Relaxed crystal structures

V2OTe2 (I4/mmm), relaxed in r2SCAN:
{"group": "I4/mmm", "cell": {"a": 3.963, "c": 14.358}, "sites": [["V", "4c", 0, 0.5, 0], ["O", "2b", 0, 0, 0.5], ["Te", "4e", 0, 0, 0.1365]]}

Ac2VTcO6 (R-3), relaxed in r2SCAN:
{"group": "R-3", "cell": {"a": 5.721, "c": 13.714}, "sites": [["Ac", "6c", 0, 0, 0.25], ["V", "3a", 0, 0, 0], ["Tc", "3b", 0, 0, 0.5], ["O", "18f", 0.115, 0.3343, 0.0836]]}

VSiO3 (R-3), relaxed in r2SCAN:
{"group": "R-3", "cell": {"a": 4.689, "c": 14.273}, "sites": [["V", "6c", 0, 0, 0.3469], ["Si", "6c", 0, 0, 0.1577], ["O", "18f", 0.3234, 0.0321, 0.2363]]}

PaV2O6 (P-31m), relaxed in r2SCAN:
{"group": "P-31m", "cell": {"a": 4.99, "c": 4.851}, "sites": [["Pa", "1a", 0, 0, 0], ["V", "2d", "1/3", "2/3", 0.5], ["O", "6k", 0.3492, 0, 0.275]]}

Mg2VMoO6 (R3), relaxed in r2SCAN:
{"group": "R3", "cell": {"a": 5.071, "c": 14.027}, "sites": [["Mg", "3a", 0, 0, 0.358], ["Mg", "3a", 0, 0, 0.6479], ["V", "3a", 0, 0, 0.1527], ["Mo", "3a", 0, 0, 0.8518], ["O", "9b", 0.3119, 0.0128, 0.2501], ["O", "9b", 0.6869, 0.9858, 0.7559]]}
